Relaxed structures from a DFT study of interstitial H in amorphous In-Zn oxide (In:Zn = 5:1)

They can include metastable forms and reference structures, such as a clean host or a free molecule. Learned potentials proposed many of the starting structures, and made any amorphous part.

A periodic cell (HIn60O102Zn12, charge +1), relaxed in r2SCAN:
175
Lattice="13.2382 0 0 0 13.2382 0 0 0 13.2382" pbc="T T T"
In 9.268 4.85 0.002
In 10.021 10.223 0.034
O 7.417 1.984 0.21
In 13.127 12.228 0.243
In 11.148 1.632 0.283
Zn 7.266 8.232 0.368
O 2.032 8.282 0.489
O 12.371 8.471 0.54
O 5.999 6.752 0.575
In 2.326 10.267 0.63
In 5.383 1.944 0.699
Zn 7.889 13.188 0.656
In 5.485 11.055 0.828
O 10.549 6.161 0.98
In 3.997 7.529 0.984
O 10.315 3.354 1.097
O 11.327 11.423 1.081
O 5.876 13.116 1.063
O 1.299 3.445 1.297
In 3.314 4.253 1.43
In 0.66 7.104 1.504
O 9.483 0.679 1.564
O 12.479 0.698 1.625
In 1.429 1.42 1.715
O 2.59 6.096 1.737
O 4.224 9.618 1.668
O 7.942 4.695 1.791
O 0.815 11.011 1.848
O 3.642 2.21 1.939
O 10.047 9.332 2.134
In 8.402 2.614 2.192
Zn 9.685 7.389 2.16
In 12.178 9.765 2.227
O 7.195 11.311 2.217
O 7.788 7.895 2.289
In 11.158 4.597 2.573
In 6.567 6.073 2.584
O 12.951 5.692 2.675
In 10.962 12.819 2.707
O 6.444 1.958 2.832
O 4.862 7.367 3.042
O 4.692 4.675 3.205
In 8.23 9.823 3.229
In 6.095 13.027 3.236
O 1.593 0.327 3.417
O 13.019 8.247 3.449
O 12.502 3.255 3.671
O 10.197 6.225 3.744
O 12.175 11.369 3.736
In 4.526 2.687 3.843
O 9.717 3.403 3.766
In 4.551 9.352 3.789
In 1.109 11.521 3.9
In 0.803 4.597 4.095
O 2.481 9.828 4.094
O 4.885 11.398 4.219
O 10.2 0.498 4.377
O 4.566 0.738 4.527
Zn 11.89 6.905 4.456
In 4.03 6.182 4.593
O 6.695 9.409 4.624
O 9.506 10.866 4.584
O 2.313 3.195 4.716
O 1.962 6.408 4.72
O 6.923 5.897 4.798
In 11.188 2.241 4.879
In 8.912 4.97 4.951
In 1.245 8.455 4.963
O 7.129 13.027 5.094
H 9.957 8.318 5.179
In 1.423 1.238 5.31
Zn 3.664 12.422 5.399
In 11.356 10.438 5.482
O 4.503 8.032 5.636
O 12.886 5.671 5.666
Zn 6.609 7.713 5.651
O 10.793 8.335 5.669
O 1.805 12.321 5.744
In 9.093 12.601 5.687
O 12.688 1.052 5.778
O 0.139 10.067 5.758
O 5.071 3.073 5.927
O 7.936 3.319 5.917
In 6.25 11.082 5.894
In 5.818 1.098 6.26
Zn 6.408 4.45 6.268
O 9.916 5.427 6.711
O 3.701 5.489 6.697
O 10.954 2.815 6.94
In 3.184 3.428 6.876
In 1.571 6.03 6.917
O 4.942 12.49 6.948
O 2.799 1.412 6.958
O 7.934 7.982 6.983
O 1.59 8.086 7.103
O 8.003 11.328 7.105
O 11.408 11.667 7.214
O 1.119 4.039 7.34
In 11.863 4.716 7.251
In 0.738 11.278 7.345
O 9.515 0.588 7.382
In 3.641 8.802 7.435
O 5.505 9.865 7.547
In 11.733 0.664 7.615
In 8.847 2.633 7.594
In 9.845 7.329 7.551
O 6.907 1.351 7.99
O 6.551 5.182 8.003
O 11.867 6.796 8.165
O 2.634 10.635 8.207
In 7.582 9.564 8.271
O 0.375 13.118 8.29
In 8.019 12.856 8.649
O 9.794 9.158 8.723
In 2.306 0.607 8.784
In 4.697 5.666 8.755
In 4.653 11.441 8.856
O 4.107 7.611 9.027
In 0.132 7.944 9.009
O 13.133 10.087 8.987
O 3.507 3.933 9.088
In 11.131 10.711 9.161
O 12.257 4.252 9.33
O 1.387 6.202 9.304
O 8.939 3.411 9.532
In 1.231 4.085 9.474
O 6.661 11.462 9.526
O 9.335 6.522 9.574
O 4.201 0.147 9.7
O 11.422 1.152 9.674
Zn 5.794 1.264 9.663
In 7.706 5.238 9.752
O 9.477 11.793 9.762
Zn 11.253 5.898 10.006
O 1.498 2.078 10.059
O 7.321 8.877 10.25
O 5.928 3.024 10.431
In 1.919 10.433 10.373
In 10.922 3.104 10.525
O 5.914 6.17 10.536
O 4.057 10.172 10.495
O 1.698 12.576 10.486
O 7.718 0.603 10.555
In 5.165 8.318 10.75
In 9.648 8.312 10.702
In 0.005 0.81 10.844
O 1.127 8.517 10.784
O 11.69 7.563 10.953
In 3.973 3.347 11.168
In 9.843 13.202 11.182
In 7.421 10.752 11.286
In 7.739 2.525 11.426
O 10.998 10.09 11.351
O 2.149 4.49 11.491
In 2.001 6.743 11.466
O 10.791 4.904 11.708
O 9.776 1.933 11.909
O 7.75 4.655 11.877
Zn 12.76 9.203 11.944
In 3.114 13.152 11.917
O 12.535 2.566 12.044
O 3.909 7.244 12.071
O 11.777 13.134 12.104
O 4.189 1.576 12.226
O 0.833 10.71 12.304
Zn 5.934 5.454 12.375
O 8.925 8.566 12.645
O 8.669 11.838 12.602
Zn 11.673 6.708 12.731
O 6.253 9.707 12.68
In 0.494 4.042 12.753
O 0.346 6.09 12.787
O 1.372 0.48 13.063
O 4.745 4.056 13.12
O 3.675 11.638 13.148

A periodic cell (HIn60O102Zn12, charge +1), relaxed in HSE06:
175
Lattice="13.2382 0 0 0 13.2382 0 0 0 13.2382" pbc="T T T"
In 9.272 4.823 -0.001
In 10.025 10.296 0.014
O 7.404 1.983 0.191
In 13.124 12.223 0.22
In 11.158 1.655 0.275
Zn 7.222 8.267 0.388
O 5.981 6.752 0.573
O 2.042 8.305 0.578
O 12.413 8.438 0.571
In 2.321 10.277 0.647
Zn 7.89 13.205 0.646
In 5.375 1.924 0.667
In 5.455 11.081 0.869
O 10.505 6.168 0.968
In 3.995 7.54 0.976
O 10.324 3.362 1.112
O 11.346 11.43 1.083
O 5.876 13.121 1.088
O 1.36 3.397 1.254
In 3.345 4.233 1.448
In 0.69 7.066 1.495
O 9.494 0.69 1.556
O 12.477 0.712 1.606
In 1.444 1.399 1.711
O 2.63 6.074 1.693
O 4.221 9.63 1.696
O 7.919 4.691 1.766
O 0.807 11.02 1.842
O 3.694 2.206 1.956
O 10.035 9.352 2.082
In 8.404 2.626 2.188
Zn 9.691 7.4 2.178
In 12.179 9.747 2.22
O 7.191 11.322 2.234
O 7.792 7.907 2.275
In 11.158 4.611 2.588
O 12.998 5.626 2.606
In 6.574 6.084 2.579
In 10.991 12.844 2.693
O 6.488 1.941 2.846
O 4.869 7.365 3.044
O 4.699 4.668 3.229
In 8.234 9.84 3.221
In 6.12 13.024 3.252
O 1.571 0.334 3.417
O 12.953 8.231 3.496
O 12.452 3.295 3.725
O 10.207 6.221 3.74
O 12.181 11.361 3.717
In 4.608 2.675 3.834
O 9.692 3.413 3.767
In 4.542 9.351 3.797
In 1.112 11.52 3.883
In 0.768 4.605 4.128
O 2.463 9.818 4.087
O 4.894 11.384 4.237
O 10.228 0.474 4.381
O 4.601 0.734 4.525
In 4.021 6.19 4.576
Zn 11.81 6.956 4.569
O 6.708 9.413 4.618
O 9.506 10.844 4.599
O 2.266 3.193 4.725
O 1.958 6.412 4.708
O 6.953 5.901 4.785
In 11.151 2.246 4.9
In 1.227 8.451 4.943
In 8.923 4.976 4.969
O 7.144 13.01 5.105
In 1.4 1.236 5.31
H 9.884 8.442 5.31
Zn 3.674 12.428 5.404
In 11.378 10.463 5.468
Zn 6.636 7.716 5.638
O 4.494 8.038 5.629
O 12.883 5.707 5.696
O 10.752 8.393 5.729
O 1.806 12.318 5.713
In 9.102 12.585 5.691
O 12.677 1.097 5.806
O 0.144 10.063 5.762
O 5.087 3.041 5.93
In 6.257 11.072 5.899
O 7.968 3.352 5.961
In 5.826 1.066 6.272
Zn 6.414 4.436 6.281
O 3.714 5.46 6.658
O 9.95 5.516 6.678
In 3.18 3.406 6.835
O 10.925 2.866 6.928
In 1.607 6.02 6.894
O 2.771 1.405 6.955
O 7.938 8.014 6.995
O 4.951 12.475 6.955
O 1.594 8.068 7.084
O 7.992 11.32 7.121
O 11.391 11.664 7.192
O 1.141 4.055 7.326
In 11.841 4.749 7.26
In 0.775 11.264 7.326
O 9.531 0.588 7.362
In 3.646 8.804 7.423
In 11.744 0.639 7.618
In 8.852 2.606 7.615
In 9.823 7.357 7.605
O 5.496 9.873 7.552
O 6.926 1.308 7.983
O 6.557 5.196 8.008
O 11.849 6.845 8.212
O 2.64 10.613 8.196
In 7.542 9.56 8.302
O 0.395 13.083 8.259
In 4.694 5.626 8.736
In 8.052 12.828 8.662
In 2.303 0.595 8.782
O 9.747 9.184 8.794
In 0.189 7.957 8.937
In 4.687 11.427 8.878
O 4.086 7.564 8.974
O 13.132 10.077 8.953
O 3.515 3.908 9.062
In 11.15 10.705 9.138
O 12.26 4.276 9.316
O 1.386 6.192 9.288
In 1.238 4.07 9.439
O 8.939 3.432 9.525
O 11.48 1.212 9.643
O 9.319 6.546 9.611
O 6.713 11.436 9.586
O 4.198 0.121 9.681
Zn 5.814 1.227 9.66
O 9.603 11.887 9.715
In 7.694 5.257 9.762
O 1.482 2.069 10.029
Zn 11.268 5.911 10.028
O 7.149 8.817 10.223
O 5.922 2.978 10.444
In 1.912 10.432 10.371
O 7.757 0.63 10.526
In 10.931 3.114 10.511
O 5.855 6.097 10.537
O 4.03 10.152 10.469
O 1.686 12.578 10.491
In 5.095 8.271 10.699
In 9.717 8.318 10.734
O 1.12 8.506 10.749
In 13.233 0.831 10.838
O 11.67 7.543 11.036
In 3.982 3.333 11.153
In 9.821 13.209 11.209
In 7.749 2.531 11.41
O 2.159 4.469 11.441
In 1.987 6.714 11.405
O 11.03 10.092 11.364
In 7.396 10.608 11.352
O 10.781 4.882 11.706
O 9.791 1.944 11.901
O 7.759 4.652 11.872
In 3.091 13.138 11.923
O 12.549 2.579 12.049
Zn 12.776 9.174 11.96
O 3.85 7.277 12.056
O 11.779 13.151 12.094
O 4.152 1.564 12.219
O 0.847 10.696 12.306
Zn 5.941 5.426 12.393
O 8.775 8.807 12.518
O 8.645 11.851 12.569
In 0.553 4.018 12.74
O 6.177 9.721 12.749
O 0.384 6.061 12.768
Zn 11.705 6.654 12.773
O 1.374 0.457 13.082
O 4.737 4.028 13.11
O 3.66 11.644 13.161

A periodic cell (HIn60O102Zn12, charge -1), relaxed in r2SCAN:
175
Lattice="13.2382 0 0 0 13.2382 0 0 0 13.2382" pbc="T T T"
In 10.014 10.25 0.042
O 3.637 11.705 0.145
O 7.411 2.011 0.164
In 13.084 12.209 0.212
In 11.145 1.633 0.29
Zn 7.202 8.238 0.341
Zn 7.917 0.027 0.545
O 5.95 6.705 0.548
O 2.049 8.337 0.574
O 12.397 8.477 0.56
In 5.388 1.913 0.686
In 5.532 11.046 0.848
In 2.332 10.297 0.927
O 10.487 6.207 0.96
In 4.001 7.525 0.96
O 10.324 3.368 1.083
O 11.283 11.448 1.094
O 5.975 13.096 1.063
O 1.357 3.402 1.26
In 3.343 4.233 1.416
In 0.691 7.127 1.537
O 9.467 0.696 1.557
O 12.441 0.697 1.646
O 4.332 9.554 1.646
In 1.361 1.403 1.718
O 2.64 6.085 1.715
O 7.929 4.665 1.757
O 0.678 11.121 1.839
O 3.684 2.199 1.947
O 10.037 9.31 2.065
In 8.414 2.612 2.189
O 7.764 7.847 2.16
Zn 9.679 7.369 2.279
In 12.155 9.746 2.256
O 7.154 11.19 2.325
O 13.051 5.524 2.439
In 11.198 4.598 2.55
In 6.557 6.046 2.561
In 10.907 12.789 2.729
O 6.477 1.936 2.831
O 4.905 7.372 3.125
O 4.712 4.691 3.208
In 6.146 12.999 3.247
In 8.248 9.707 3.339
O 1.576 0.367 3.437
O 13.045 8.188 3.453
O 12.524 3.201 3.636
O 2.359 9.934 3.571
O 9.747 3.38 3.744
O 10.327 6.16 3.745
In 4.564 2.703 3.837
In 4.498 9.406 3.767
O 12.112 11.346 3.76
In 1.027 11.583 3.923
In 0.781 4.583 4.038
O 4.849 11.44 4.222
O 10.171 0.523 4.379
O 4.604 0.766 4.534
H 8.873 8.194 4.452
In 3.968 6.242 4.577
O 1.888 6.352 4.642
O 9.539 10.922 4.553
O 2.328 3.211 4.717
O 7.061 5.856 4.742
Zn 11.816 7.057 4.695
O 6.516 9.365 4.698
In 11.208 2.227 4.871
In 1.436 8.54 4.858
In 9.01 4.931 4.96
O 7.131 13.014 5.126
In 1.444 1.283 5.334
Zn 7.483 7.744 5.306
O 3.622 8.336 5.446
Zn 3.666 12.48 5.396
In 11.371 10.316 5.497
O 12.841 5.585 5.645
O 0.301 10.16 5.634
In 9.1 12.575 5.694
O 12.705 1.054 5.79
O 1.827 12.382 5.759
O 5.103 3.111 5.924
O 7.968 3.299 5.922
O 11.095 8.347 5.942
In 6.193 11.066 5.915
Zn 6.467 4.495 6.222
In 5.829 1.115 6.267
O 3.7 5.577 6.645
O 9.931 5.441 6.737
In 1.492 6.038 6.812
O 10.939 2.786 6.939
In 3.216 3.478 6.861
O 2.829 1.457 6.98
O 4.943 12.501 6.969
O 7.922 7.828 7.138
O 7.972 11.261 7.106
O 1.431 8.06 7.152
O 11.495 11.642 7.197
O 1.155 4.056 7.336
In 11.844 4.689 7.279
In 0.708 11.306 7.33
O 9.522 0.538 7.399
In 9.962 7.417 7.485
In 3.5 8.841 7.471
In 11.742 0.657 7.623
In 8.834 2.589 7.612
O 5.418 9.836 7.551
O 6.926 1.318 7.992
O 6.525 5.096 8.011
O 2.593 10.671 8.237
O 11.895 6.719 8.256
In 7.5 9.486 8.258
O 0.396 13.147 8.302
In 4.694 5.683 8.738
In 8.007 12.79 8.652
In 2.334 0.604 8.791
O 9.774 9.189 8.765
In 4.656 11.424 8.883
O 4.051 7.616 9.009
In 0.161 7.946 8.973
O 13.142 10.101 8.99
O 3.514 3.949 9.063
In 11.152 10.713 9.157
O 12.281 4.193 9.334
O 1.383 6.185 9.368
O 8.94 3.424 9.528
In 1.249 4.084 9.466
O 9.378 6.537 9.585
O 6.675 11.416 9.574
O 4.213 0.124 9.697
Zn 5.809 1.219 9.672
O 11.441 1.156 9.681
In 7.724 5.313 9.708
O 9.517 11.803 9.749
Zn 11.283 5.884 10.036
O 1.545 2.085 10.069
O 7.168 8.791 10.195
O 5.889 2.974 10.441
In 1.883 10.446 10.417
O 7.742 0.627 10.52
In 10.926 3.098 10.534
O 5.881 6.15 10.51
O 4.011 10.203 10.53
O 1.699 12.594 10.511
In 5.1 8.328 10.742
In 9.731 8.306 10.693
O 1.111 8.519 10.779
In 0.031 0.841 10.871
O 11.699 7.548 11.015
In 3.935 3.283 11.158
In 9.835 13.212 11.167
In 7.471 10.592 11.309
In 7.742 2.56 11.377
In 1.983 6.717 11.419
O 11.055 10.104 11.379
O 2.152 4.452 11.507
O 10.808 4.884 11.717
O 7.754 4.684 11.836
O 9.769 1.937 11.912
Zn 12.808 9.211 11.982
In 3.075 13.086 12.002
O 12.543 2.578 12.065
O 3.864 7.245 12.051
O 11.764 13.153 12.096
O 4.174 1.512 12.235
Zn 5.911 5.42 12.334
O 0.894 10.706 12.361
O 8.748 8.817 12.462
O 8.651 11.854 12.573
O 6.155 9.682 12.654
In 0.484 4.074 12.783
O 0.372 6.117 12.774
Zn 11.698 6.729 12.794
O 1.313 0.5 13.047
O 4.749 4.01 13.091
In 9.259 4.853 13.229

A periodic cell (HIn60O102Zn12, charge -1), relaxed in HSE06:
175
Lattice="13.2382 0 0 0 13.2382 0 0 0 13.2382" pbc="T T T"
In 9.974 10.26 0.028
O 7.387 1.999 0.128
In 13.039 12.162 0.176
In 11.111 1.638 0.268
Zn 7.173 8.242 0.348
O 3.586 11.687 0.266
Zn 7.897 0.029 0.538
In 5.377 1.884 0.594
O 5.93 6.692 0.55
O 12.423 8.44 0.586
O 2.06 8.359 0.688
In 3.998 7.518 0.949
In 5.514 11.056 0.901
O 10.468 6.179 0.962
O 10.311 3.363 1.087
In 2.343 10.286 1.148
O 11.248 11.441 1.083
O 5.966 13.096 1.08
O 1.417 3.35 1.238
In 3.39 4.198 1.432
O 9.448 0.693 1.539
In 0.707 7.095 1.548
O 12.347 0.7 1.655
O 7.908 4.649 1.736
O 2.675 6.044 1.67
O 4.38 9.52 1.686
In 1.135 1.416 1.779
O 0.616 11.144 1.843
O 3.845 2.237 1.965
O 10.025 9.308 2.035
In 8.444 2.618 2.196
O 7.757 7.842 2.157
In 12.137 9.731 2.242
Zn 9.67 7.361 2.276
O 7.172 11.199 2.338
O 13.067 5.494 2.436
In 11.198 4.599 2.546
In 6.568 6.049 2.567
In 10.861 12.768 2.72
O 6.607 1.885 2.903
O 4.756 4.692 3.229
O 4.914 7.356 3.157
In 8.258 9.711 3.345
In 6.183 12.99 3.262
O 1.514 0.388 3.449
O 13.048 8.197 3.456
O 2.354 9.991 3.512
O 12.522 3.178 3.606
O 9.764 3.4 3.749
O 10.348 6.162 3.739
O 12.08 11.33 3.749
In 4.773 2.695 3.803
In 4.533 9.391 3.785
In 0.975 11.608 3.93
In 0.751 4.573 4.065
O 4.872 11.424 4.209
O 10.185 0.525 4.37
H 8.899 8.221 4.428
O 4.633 0.768 4.518
In 3.944 6.22 4.548
O 1.879 6.37 4.613
O 9.536 10.939 4.558
O 7.11 5.858 4.736
Zn 11.807 7.075 4.717
O 6.529 9.369 4.708
O 2.26 3.228 4.752
In 1.444 8.57 4.817
In 11.214 2.228 4.871
In 9.043 4.944 4.974
O 7.132 12.996 5.147
Zn 7.495 7.744 5.311
In 1.446 1.288 5.354
O 3.575 8.385 5.426
Zn 3.672 12.469 5.351
In 11.372 10.333 5.497
O 0.319 10.171 5.617
O 12.842 5.59 5.653
O 1.833 12.383 5.734
In 9.099 12.593 5.685
O 12.71 1.084 5.817
O 5.126 3.089 5.921
O 8.015 3.341 5.948
In 6.207 11.063 5.919
O 11.097 8.38 5.958
Zn 6.491 4.487 6.238
In 5.802 1.075 6.284
O 3.707 5.567 6.598
O 9.963 5.513 6.722
In 3.21 3.476 6.811
In 1.511 6.047 6.767
O 10.939 2.833 6.91
O 4.934 12.47 6.937
O 2.811 1.471 6.991
O 7.951 7.875 7.136
O 1.438 8.046 7.143
O 7.976 11.259 7.114
O 11.532 11.636 7.187
O 1.175 4.099 7.338
In 11.832 4.725 7.289
In 0.732 11.295 7.326
O 9.559 0.545 7.373
In 9.971 7.461 7.506
In 3.493 8.852 7.458
In 11.773 0.643 7.631
In 8.862 2.575 7.606
O 5.412 9.839 7.551
O 6.957 1.288 7.959
O 6.533 5.124 8.017
O 2.588 10.653 8.246
O 11.891 6.765 8.284
In 7.482 9.492 8.276
O 0.434 13.119 8.298
In 8.047 12.782 8.642
In 4.693 5.657 8.726
In 2.342 0.613 8.812
O 9.753 9.214 8.812
O 4.048 7.586 8.95
In 4.667 11.419 8.879
O 3.519 3.942 9.038
In 0.2 7.951 8.954
O 13.142 10.089 8.976
In 11.173 10.704 9.141
O 12.275 4.225 9.327
In 1.25 4.093 9.443
O 1.373 6.186 9.395
O 8.938 3.434 9.508
O 4.234 0.122 9.585
Zn 5.829 1.197 9.636
O 9.361 6.568 9.607
O 6.706 11.421 9.577
O 11.513 1.22 9.654
In 7.723 5.336 9.712
O 9.635 11.904 9.682
Zn 11.279 5.902 10.049
O 1.528 2.099 10.058
O 7.06 8.795 10.188
In 1.889 10.456 10.449
O 7.769 0.633 10.49
O 5.871 2.925 10.452
In 10.93 3.11 10.519
O 5.851 6.124 10.505
O 4.009 10.196 10.513
O 1.718 12.62 10.564
In 5.038 8.294 10.691
In 9.771 8.318 10.719
O 1.118 8.521 10.771
In 0.025 0.872 10.883
In 3.916 3.246 11.127
O 11.692 7.537 11.072
In 9.807 13.203 11.19
In 7.743 2.56 11.345
In 7.397 10.555 11.328
In 1.962 6.701 11.404
O 11.041 10.098 11.399
O 2.156 4.435 11.474
O 10.775 4.869 11.706
O 7.753 4.673 11.822
O 9.769 1.939 11.884
O 3.816 7.28 12.043
Zn 12.813 9.191 11.998
O 12.542 2.595 12.09
O 11.746 13.173 12.086
O 4.114 1.46 12.2
In 2.966 13.061 12.161
Zn 5.907 5.395 12.334
O 8.704 8.847 12.424
O 0.87 10.701 12.353
O 8.62 11.847 12.537
O 6.138 9.717 12.717
In 0.545 4.046 12.78
O 0.395 6.084 12.787
Zn 11.714 6.694 12.826
O 4.724 3.98 13.039
O 1.221 0.5 13.116
In 9.249 4.834 13.222

A periodic cell (HIn60O102Zn12, charge +1), relaxed in r2SCAN:
175
Lattice="13.2382 0 0 0 13.2382 0 0 0 13.2382" pbc="T T T"
O 7.4 2.053 0.191
In 11.072 1.557 0.342
Zn 7.309 8.356 0.335
In 13.062 12.173 0.337
O 2.043 8.272 0.426
O 6.063 6.817 0.532
Zn 7.866 0.067 0.566
O 12.368 8.449 0.553
In 2.319 10.258 0.606
In 5.371 1.954 0.695
In 5.464 11.078 0.842
In 4.029 7.543 0.941
O 10.51 6.153 0.978
O 10.307 3.324 1.127
O 5.906 13.131 1.06
O 1.335 3.392 1.218
O 11.178 11.228 1.213
In 3.311 4.245 1.412
In 0.702 7.083 1.489
O 9.433 0.647 1.607
O 12.399 0.572 1.666
In 1.378 1.399 1.691
O 2.644 6.11 1.711
O 4.207 9.616 1.657
O 7.972 4.726 1.816
O 3.652 2.212 1.94
O 0.801 10.955 1.852
In 8.405 2.628 2.243
O 7.855 7.988 2.206
O 7.171 11.253 2.218
Zn 9.618 7.192 2.274
In 12.214 9.662 2.262
O 13.055 5.523 2.482
In 6.572 6.093 2.545
In 11.215 4.55 2.582
O 6.465 1.959 2.84
In 10.808 12.699 2.823
O 4.903 7.376 3.019
O 10.269 8.929 3.017
O 4.715 4.678 3.184
In 6.159 13.026 3.236
In 8.225 9.838 3.298
O 1.587 0.317 3.385
O 13.089 8.112 3.426
O 12.556 3.211 3.675
O 12.193 11.326 3.719
In 4.525 2.69 3.833
O 9.738 3.378 3.783
O 10.291 6.096 3.787
In 4.567 9.354 3.778
In 1.104 11.508 3.901
H 10.388 8.662 3.973
In 0.814 4.609 4.077
O 2.506 9.825 4.082
O 4.922 11.394 4.208
O 10.194 0.562 4.437
O 9.55 11.106 4.383
O 4.597 0.735 4.504
In 4.055 6.173 4.569
O 2.331 3.195 4.704
O 1.989 6.383 4.706
Zn 11.82 6.978 4.668
O 6.714 9.397 4.666
O 6.956 5.899 4.764
In 11.224 2.259 4.906
In 1.268 8.441 4.935
In 8.936 4.942 4.972
O 7.167 13.028 5.113
In 1.435 1.25 5.281
Zn 3.698 12.431 5.371
In 11.343 10.395 5.453
O 4.512 8.021 5.614
O 10.814 8.392 5.62
O 12.905 5.656 5.668
Zn 6.628 7.687 5.658
O 0.188 10.104 5.69
O 1.847 12.345 5.707
O 12.718 1.079 5.811
In 9.151 12.628 5.769
O 5.074 3.076 5.908
O 7.939 3.312 5.928
In 6.257 11.098 5.901
In 5.839 1.108 6.232
Zn 6.41 4.454 6.245
O 3.721 5.477 6.689
O 9.934 5.459 6.718
In 3.192 3.416 6.873
In 1.598 6.008 6.899
O 4.954 12.502 6.948
O 2.78 1.409 6.967
O 10.959 2.825 6.974
O 7.872 7.906 7.057
O 1.607 8.076 7.067
O 8.013 11.303 7.102
O 11.24 11.726 7.092
O 1.123 4.026 7.338
In 11.861 4.734 7.272
In 0.818 11.268 7.28
In 9.903 7.447 7.381
In 3.662 8.793 7.41
O 9.506 0.625 7.475
O 5.495 9.881 7.548
In 11.742 0.695 7.633
In 8.83 2.652 7.628
O 6.879 1.359 7.979
O 6.545 5.129 8.001
O 11.875 6.825 8.166
O 2.655 10.62 8.189
O 0.345 13.054 8.244
In 7.554 9.537 8.268
In 7.962 12.838 8.643
O 9.77 9.194 8.682
In 2.232 0.624 8.787
In 4.701 5.644 8.753
In 0.186 7.974 8.899
O 13.129 10.094 8.86
In 4.634 11.456 8.86
O 4.092 7.596 9.004
In 11.123 10.761 9.024
O 3.489 3.921 9.088
O 12.261 4.279 9.349
O 1.397 6.207 9.271
O 8.954 3.464 9.544
In 1.227 4.083 9.468
O 9.37 6.573 9.543
Zn 5.748 1.293 9.626
O 6.634 11.468 9.559
O 4.152 0.161 9.706
O 11.45 1.149 9.737
In 7.739 5.325 9.711
O 9.473 11.804 9.748
Zn 11.257 5.947 9.997
O 1.417 2.067 10.073
O 7.254 8.845 10.228
O 5.874 3.022 10.443
In 1.878 10.446 10.352
O 7.726 0.707 10.476
O 5.918 6.175 10.504
O 4.011 10.186 10.504
O 1.654 12.573 10.482
In 10.944 3.143 10.559
In 9.668 8.348 10.647
In 5.132 8.32 10.722
O 1.105 8.522 10.728
In 9.818 0.132 11.009
In 0 0.791 11.011
O 11.632 7.575 11.026
O 11.181 10.145 11.14
In 3.941 3.361 11.187
In 7.401 10.693 11.304
In 7.711 2.599 11.393
In 1.99 6.746 11.433
O 2.114 4.487 11.481
O 10.83 4.919 11.732
O 9.752 2.006 11.929
O 7.764 4.714 11.857
Zn 12.79 9.144 11.935
In 3.09 13.148 11.898
O 3.912 7.207 12.037
O 12.492 2.53 12.126
O 11.641 13.036 12.191
O 4.107 1.596 12.267
O 0.795 10.71 12.32
Zn 5.936 5.489 12.351
O 8.885 9.027 12.503
O 8.594 12.035 12.467
O 0.346 6.11 12.747
O 6.166 9.72 12.67
In 0.441 4.065 12.753
Zn 11.66 6.703 12.771
In 10.15 10.668 12.824
O 1.274 0.446 13.023
O 4.756 4.085 13.11
In 9.279 4.8 13.236
O 3.642 11.694 13.201
